Relaxed structures from a DFT study of HCHO adsorbed on Al-terminated Al3Ta(110)

They can include metastable forms and reference structures, such as a clean host or a free molecule. Learned potentials proposed many of the starting structures, and made any amorphous part.

A slab (Al66CH2OTa18), relaxed in rev-vdW-DF2 with the first 48 atoms held:
88
Lattice="10.8783 0 0 -2.7196 12.8247 0 0 0 25" pbc="T T F"
Al 1.36 2.138 6
Al 4.079 2.138 6
Al 6.799 2.138 6
Al 9.518 2.138 6
Al -1.36 6.412 6
Al 1.36 6.412 6
Al 4.079 6.412 6
Al 6.799 6.412 6
Al -1.36 10.687 6
Al 1.36 10.687 6
Al 4.079 10.687 6
Al 6.799 10.687 6
Al 0 0 7.36
Ta 2.72 0 7.36
Al 5.439 0 7.36
Ta 8.159 0 7.36
Ta 0 4.275 7.36
Al 2.72 4.275 7.36
Ta 5.439 4.275 7.36
Al 8.159 4.275 7.36
Al 0 8.55 7.36
Ta 2.72 8.55 7.36
Al 5.439 8.55 7.36
Ta 8.159 8.55 7.36
Al 1.36 2.138 8.72
Al 4.079 2.138 8.72
Al 6.799 2.138 8.72
Al 9.518 2.138 8.72
Al -1.36 6.412 8.72
Al 1.36 6.412 8.72
Al 4.079 6.412 8.72
Al 6.799 6.412 8.72
Al -1.36 10.687 8.72
Al 1.36 10.687 8.72
Al 4.079 10.687 8.72
Al 6.799 10.687 8.72
Ta 0 0 10.079
Al 2.72 0 10.079
Ta 5.439 0 10.079
Al 8.159 0 10.079
Al 0 4.275 10.079
Ta 2.72 4.275 10.079
Al 5.439 4.275 10.079
Ta 8.159 4.275 10.079
Ta 0 8.55 10.079
Al 2.72 8.55 10.079
Ta 5.439 8.55 10.079
Al 8.159 8.55 10.079
Al 1.356 2.138 11.406
Al 4.074 2.146 11.406
Al 6.804 2.149 11.405
Al 9.52 2.142 11.406
Al -1.36 6.415 11.414
Al 1.361 6.419 11.406
Al 4.078 6.419 11.407
Al 6.799 6.414 11.417
Al -1.351 10.688 11.422
Al 1.371 10.676 11.443
Al 4.066 10.678 11.444
Al 6.79 10.69 11.421
Ta 2.716 0.018 12.772
Ta 8.161 0.022 12.772
Ta -0.001 4.268 12.781
Ta 5.439 4.257 12.793
Ta 8.156 8.543 12.783
Al 5.438 0.062 12.886
Ta 2.719 8.521 12.882
Al -0.001 0.003 12.999
Al 2.716 4.251 12.986
Al 8.16 4.279 13.004
Al -0.007 8.567 13.027
Al 5.443 8.565 13.028
Al 1.353 2.136 14.042
Al 9.518 2.138 14.043
Al 1.338 6.357 14.03
Al 4.098 6.355 14.034
Al 4.068 2.137 14.055
Al 6.813 2.139 14.056
Al 6.801 6.41 14.055
Al 9.512 6.413 14.051
Al -1.385 10.702 14.066
Al 6.82 10.702 14.066
Al 1.28 10.814 14.092
Al 4.158 10.818 14.094
C 2.719 9.058 15.181
O 2.718 10.591 15.269
H 1.84 8.739 15.764
H 3.601 8.74 15.762

A slab (Al66CH2OTa18), relaxed in rev-vdW-DF2 with the first 48 atoms held:
88
Lattice="10.8783 0 0 -2.7196 12.8247 0 0 0 25" pbc="T T F"
Al 1.36 2.138 6
Al 4.079 2.138 6
Al 6.799 2.138 6
Al 9.518 2.138 6
Al -1.36 6.412 6
Al 1.36 6.412 6
Al 4.079 6.412 6
Al 6.799 6.412 6
Al -1.36 10.687 6
Al 1.36 10.687 6
Al 4.079 10.687 6
Al 6.799 10.687 6
Al 0 0 7.36
Ta 2.72 0 7.36
Al 5.439 0 7.36
Ta 8.159 0 7.36
Ta 0 4.275 7.36
Al 2.72 4.275 7.36
Ta 5.439 4.275 7.36
Al 8.159 4.275 7.36
Al 0 8.55 7.36
Ta 2.72 8.55 7.36
Al 5.439 8.55 7.36
Ta 8.159 8.55 7.36
Al 1.36 2.138 8.72
Al 4.079 2.138 8.72
Al 6.799 2.138 8.72
Al 9.518 2.138 8.72
Al -1.36 6.412 8.72
Al 1.36 6.412 8.72
Al 4.079 6.412 8.72
Al 6.799 6.412 8.72
Al -1.36 10.687 8.72
Al 1.36 10.687 8.72
Al 4.079 10.687 8.72
Al 6.799 10.687 8.72
Ta 0 0 10.079
Al 2.72 0 10.079
Ta 5.439 0 10.079
Al 8.159 0 10.079
Al 0 4.275 10.079
Ta 2.72 4.275 10.079
Al 5.439 4.275 10.079
Ta 8.159 4.275 10.079
Ta 0 8.55 10.079
Al 2.72 8.55 10.079
Ta 5.439 8.55 10.079
Al 8.159 8.55 10.079
Al 1.357 2.13 11.409
Al 4.074 2.135 11.41
Al 6.793 2.134 11.406
Al 9.51 2.128 11.405
Al -1.353 6.406 11.396
Al 4.071 6.428 11.419
Al 6.795 6.409 11.404
Al -1.352 10.685 11.411
Al 1.366 10.675 11.423
Al 4.075 10.682 11.415
Al 6.805 10.692 11.407
Al 1.369 6.423 11.496
Ta 8.156 0.001 12.781
Ta -0.038 4.247 12.766
Ta 5.422 4.263 12.783
Ta 8.183 8.566 12.768
Ta 0.004 12.82 12.79
Ta 2.756 8.544 12.87
Al 5.49 8.575 12.948
Al 5.439 0.001 12.997
Al 2.696 4.305 12.986
Al 8.13 4.256 12.981
Al 0.015 8.501 13.028
Al -2.718 12.823 12.998
Al 1.348 2.139 14.046
Al 4.062 2.133 14.05
Al 6.787 2.13 14.044
Al 9.508 2.133 14.039
Al 4.247 6.385 14.039
Al 6.833 6.425 14.036
Al 9.423 6.383 14.015
Al -1.348 10.685 14.046
Al 1.373 10.694 14.071
Al 4.107 10.719 14.058
Al 6.814 10.692 14.051
Al 1.111 6.223 14.24
O 3.207 7.582 14.904
C 2.1 7.071 15.739
H 1.591 7.949 16.174
H 2.526 6.474 16.563

A slab (Al66CH2OTa18), relaxed in rev-vdW-DF2 with the first 48 atoms held:
88
Lattice="10.8783 0 0 -2.7196 12.8247 0 0 0 25" pbc="T T F"
Al 1.36 2.138 6
Al 4.079 2.138 6
Al 6.799 2.138 6
Al 9.518 2.138 6
Al -1.36 6.412 6
Al 1.36 6.412 6
Al 4.079 6.412 6
Al 6.799 6.412 6
Al -1.36 10.687 6
Al 1.36 10.687 6
Al 4.079 10.687 6
Al 6.799 10.687 6
Al 0 0 7.36
Ta 2.72 0 7.36
Al 5.439 0 7.36
Ta 8.159 0 7.36
Ta 0 4.275 7.36
Al 2.72 4.275 7.36
Ta 5.439 4.275 7.36
Al 8.159 4.275 7.36
Al 0 8.55 7.36
Ta 2.72 8.55 7.36
Al 5.439 8.55 7.36
Ta 8.159 8.55 7.36
Al 1.36 2.138 8.72
Al 4.079 2.138 8.72
Al 6.799 2.138 8.72
Al 9.518 2.138 8.72
Al -1.36 6.412 8.72
Al 1.36 6.412 8.72
Al 4.079 6.412 8.72
Al 6.799 6.412 8.72
Al -1.36 10.687 8.72
Al 1.36 10.687 8.72
Al 4.079 10.687 8.72
Al 6.799 10.687 8.72
Ta 0 0 10.079
Al 2.72 0 10.079
Ta 5.439 0 10.079
Al 8.159 0 10.079
Al 0 4.275 10.079
Ta 2.72 4.275 10.079
Al 5.439 4.275 10.079
Ta 8.159 4.275 10.079
Ta 0 8.55 10.079
Al 2.72 8.55 10.079
Ta 5.439 8.55 10.079
Al 8.159 8.55 10.079
Al 1.36 2.141 11.41
Al 4.081 2.133 11.411
Al 6.799 2.131 11.411
Al 9.521 2.14 11.412
Al -1.359 6.41 11.409
Al 1.359 6.421 11.414
Al 4.081 6.418 11.415
Al 6.798 6.409 11.412
Al -1.359 10.691 11.401
Al 6.795 10.69 11.403
Al 1.363 10.686 11.474
Al 4.077 10.688 11.462
Ta 2.727 8.549 12.747
Ta 2.705 0.003 12.768
Ta -0.001 4.28 12.792
Ta 5.444 4.258 12.804
Ta 8.158 8.541 12.779
Ta 5.457 12.822 12.771
Al 0.004 0.006 12.985
Al 2.72 4.277 13.006
Al 8.162 4.268 12.998
Al 0.013 8.587 13.01
Al 5.433 8.575 13.011
Al 2.718 12.753 12.969
Al 1.363 2.127 14.047
Al 4.072 2.11 14.05
Al 9.524 2.127 14.049
Al -1.351 6.418 14.043
Al 1.378 6.437 14.048
Al 6.794 6.412 14.049
Al -1.376 10.707 14.033
Al 6.832 10.71 14.034
Al 6.806 2.109 14.052
Al 4.068 6.433 14.054
Al 1.311 10.671 14.285
Al 4.141 10.681 14.279
O 3.617 10.889 15.935
C 2.193 10.859 16.113
H 1.864 11.807 16.581
H 1.909 10.033 16.792
